Relaxed structures from a DFT study of one K atom on free-standing pristine monolayer GaS

They can include metastable forms and reference structures, such as a clean host or a free molecule. Learned potentials proposed many of the starting structures, and made any amorphous part.

A slab (Ga32KS32, net moment 1 μB), relaxed in r2SCAN+rVV10:
65
Lattice="14.3082 0 0 -7.1541 12.3913 0 0 0 19" pbc="T T F"
S 12.509 1.039 6.044
S 7.147 10.325 6.045
S 1.793 1.044 6.051
S 5.369 1.031 6.07
S 8.935 1.039 6.082
S 3.571 4.144 6.072
S 7.154 4.137 6.081
S 10.723 4.142 6.075
S 0 4.153 6.053
S -1.793 7.234 6.089
S 1.785 7.232 6.08
S 5.36 7.231 6.082
S 8.943 7.225 6.073
S -3.563 10.325 6.051
S -0.004 10.332 6.081
S 3.564 10.326 6.056
Ga -0.011 2.086 7.089
Ga 3.594 2.079 7.132
Ga 10.737 2.078 7.133
Ga -1.788 5.156 7.148
Ga 1.785 5.169 7.144
Ga -3.592 8.275 7.148
Ga 3.568 8.271 7.147
Ga 7.165 8.267 7.133
Ga -5.358 11.349 7.089
Ga -1.792 11.364 7.143
Ga 1.788 11.357 7.147
Ga 5.356 11.362 7.087
Ga 7.138 2.078 7.157
Ga 5.365 5.154 7.157
Ga 8.937 5.167 7.152
Ga 0.005 8.27 7.156
Ga -0.016 2.113 9.511
Ga -5.336 11.327 9.508
Ga 5.336 11.35 9.524
Ga 3.638 2.104 9.559
Ga 7.139 2.082 9.589
Ga 10.702 2.098 9.563
Ga 5.368 5.15 9.588
Ga -1.791 5.157 9.579
Ga 1.79 5.172 9.589
Ga 8.936 5.166 9.597
Ga 7.167 8.223 9.562
Ga -3.589 8.269 9.58
Ga 0.007 8.269 9.585
Ga 3.566 8.265 9.581
Ga -1.786 11.366 9.588
Ga 1.783 11.355 9.58
S 1.782 1.035 10.592
S 12.521 1.034 10.607
S 7.148 10.335 10.605
S 5.364 1.032 10.676
S 8.942 1.036 10.665
S -0.001 4.125 10.662
S 3.569 4.137 10.675
S 7.154 4.136 10.679
S 10.728 4.135 10.671
S -1.793 7.231 10.66
S 1.788 7.232 10.67
S 5.363 7.235 10.665
S 8.941 7.232 10.674
S -3.587 10.337 10.661
S -0.003 10.332 10.668
S 3.586 10.338 10.659
K 0.02 0.014 12.956

A slab (Ga32KS32, net moment 1 μB), relaxed in r2SCAN+rVV10:
65
Lattice="14.3082 0 0 -7.1541 12.3913 0 0 0 19" pbc="T T F"
S 1.804 1.024 6.029
S 12.5 1.018 6.02
S 3.578 4.138 6.046
S 10.718 4.138 6.049
S 0.003 4.154 6.021
S 7.148 10.322 6.046
S 5.372 1.026 6.054
S 8.937 1.033 6.069
S 7.155 4.134 6.072
S -1.792 7.233 6.069
S 1.789 7.232 6.06
S 5.367 7.228 6.08
S 8.94 7.225 6.071
S -3.568 10.324 6.054
S -0.003 10.327 6.065
S 3.574 10.323 6.06
Ga -0.013 2.072 7.025
Ga 3.593 2.074 7.108
Ga 7.139 2.072 7.143
Ga 10.74 2.077 7.112
Ga 5.362 5.15 7.145
Ga -1.795 5.15 7.112
Ga 1.792 5.166 7.107
Ga 8.939 5.165 7.14
Ga -3.591 8.269 7.143
Ga 0.006 8.267 7.137
Ga 3.569 8.264 7.142
Ga 7.164 8.27 7.145
Ga -5.367 11.339 7.108
Ga -1.789 11.359 7.132
Ga 1.785 11.35 7.137
Ga 5.365 11.354 7.107
Ga -0.025 2.078 9.434
Ga 3.625 2.093 9.536
Ga 10.71 2.092 9.542
Ga -1.823 5.167 9.541
Ga -5.367 11.302 9.536
Ga 7.137 2.075 9.573
Ga 1.817 5.182 9.552
Ga 5.369 5.154 9.577
Ga 8.93 5.17 9.587
Ga -3.595 8.27 9.573
Ga 0.006 8.269 9.569
Ga 3.569 8.264 9.574
Ga 7.163 8.261 9.577
Ga 1.783 11.349 9.568
Ga 5.363 11.324 9.552
Ga -1.789 11.358 9.577
S 1.771 1.042 10.57
S 8.945 1.035 10.646
S 12.53 1.039 10.59
S -0.001 4.117 10.589
S -1.789 7.224 10.646
S 5.358 1.031 10.657
S 3.568 4.129 10.656
S 7.152 4.131 10.666
S 10.731 4.13 10.655
S 1.786 7.223 10.655
S 5.363 7.229 10.658
S 8.941 7.228 10.666
S -3.58 10.333 10.657
S -0.002 10.326 10.655
S 3.58 10.33 10.654
S 7.15 10.334 10.657
K 0.034 2.048 12.98

A slab (Ga32KS32, net moment 1 μB), relaxed in r2SCAN+rVV10:
65
Lattice="14.3082 0 0 -7.1541 12.3913 0 0 0 19" pbc="T T F"
S 1.742 1.006 6.03
S 5.354 1.002 6.021
S -0.031 4.122 6.046
S 3.544 4.138 6.02
S 7.136 4.121 6.049
S -3.601 10.306 6.047
S 8.917 1.016 6.07
S 12.483 1.009 6.055
S 10.7 4.117 6.071
S -1.821 7.211 6.08
S 1.757 7.215 6.06
S 5.338 7.216 6.069
S 8.915 7.209 6.071
S -0.028 10.307 6.06
S 3.549 10.311 6.064
S 7.115 10.308 6.054
Ga 3.558 2.057 7.024
Ga -0.046 2.059 7.11
Ga 7.115 2.061 7.114
Ga 10.714 2.056 7.143
Ga -1.816 5.133 7.144
Ga 1.755 5.149 7.108
Ga 5.341 5.133 7.112
Ga 8.915 5.148 7.139
Ga -0.024 8.249 7.142
Ga -3.617 8.255 7.145
Ga 3.541 8.251 7.136
Ga 7.136 8.253 7.143
Ga -5.396 11.323 7.109
Ga -1.818 11.337 7.108
Ga 1.76 11.334 7.137
Ga 5.335 11.342 7.132
Ga 3.573 2.065 9.433
Ga -0.077 2.078 9.537
Ga 7.145 2.076 9.542
Ga 5.368 5.151 9.542
Ga -5.395 11.288 9.538
Ga 10.718 2.06 9.573
Ga -1.823 5.138 9.577
Ga 1.729 5.166 9.553
Ga 8.925 5.154 9.585
Ga -3.616 8.246 9.577
Ga -0.023 8.25 9.574
Ga 3.541 8.254 9.568
Ga 7.142 8.255 9.573
Ga -1.817 11.308 9.553
Ga 1.763 11.333 9.569
Ga 5.335 11.342 9.577
S 1.776 1.027 10.571
S 5.325 1.023 10.59
S 8.91 1.019 10.646
S 3.547 4.101 10.591
S 5.336 7.208 10.645
S 12.497 1.015 10.656
S -0.022 4.114 10.657
S 7.124 4.114 10.655
S 10.702 4.115 10.666
S -1.816 7.213 10.657
S 1.761 7.207 10.653
S 8.914 7.212 10.665
S -3.604 10.318 10.657
S -0.033 10.315 10.655
S 3.548 10.31 10.655
S 7.127 10.317 10.657
K 3.517 2.029 12.98

A slab (Ga32KS32, net moment 1 μB), relaxed in r2SCAN+rVV10:
65
Lattice="14.3082 0 0 -7.1541 12.3913 0 0 0 19" pbc="T T F"
S -0.028 4.244 7.034
S 3.329 10.222 6.972
S 3.57 4.158 7.139
S 10.708 4.155 7.149
S -3.492 10.309 7.097
S -0.003 10.301 7.136
S 6.947 10.272 7.071
S 8.935 1.02 7.158
S 5.42 1.056 7.171
S 7.152 4.16 7.177
S -1.835 7.246 7.207
S 1.731 7.198 7.169
S 5.305 7.192 7.155
S 8.934 7.275 7.181
S 12.507 1.022 7.256
S 1.836 1.058 7.272
Ga 5.078 11.121 8.031
Ga 7.183 2.095 8.242
Ga 10.699 2.089 8.222
Ga 0.018 2.295 8.16
Ga 1.776 5.15 8.227
Ga -1.817 5.175 8.226
Ga 5.34 5.169 8.245
Ga 8.932 5.211 8.238
Ga 3.52 8.232 8.201
Ga 7.087 8.322 8.17
Ga 1.742 11.341 8.23
Ga -1.711 11.37 8.24
Ga 3.638 2.118 8.25
Ga -3.613 8.325 8.268
Ga -0.031 8.26 8.25
Ga -4.322 11.706 8.698
K 7.277 12.143 9.255
Ga 10.681 2.087 10.642
Ga 7.132 8.244 10.606
Ga 5.068 11.197 10.61
Ga 3.605 2.069 10.677
Ga 7.162 2.077 10.68
Ga -0.016 2.247 10.674
Ga 1.779 5.138 10.683
Ga -1.803 5.152 10.674
Ga 5.343 5.16 10.681
Ga 8.936 5.182 10.677
Ga 3.538 8.239 10.661
Ga -3.575 8.275 10.723
Ga -0.009 8.258 10.685
Ga -1.755 11.347 10.711
Ga 1.759 11.337 10.686
Ga -5.112 11.23 11.007
S 12.505 0.981 11.562
S 1.768 1.078 11.733
S -1.791 7.201 11.748
S 1.77 7.198 11.74
S 5.341 7.236 11.726
S 8.917 7.25 11.748
S 7.084 10.32 11.664
S 5.382 1.031 11.758
S 8.939 1.018 11.751
S 3.565 4.139 11.779
S 7.149 4.144 11.753
S 10.719 4.13 11.756
S -0.023 4.191 11.845
S 0.026 10.299 11.797
S 3.455 10.248 11.869
S -3.374 10.231 12.028
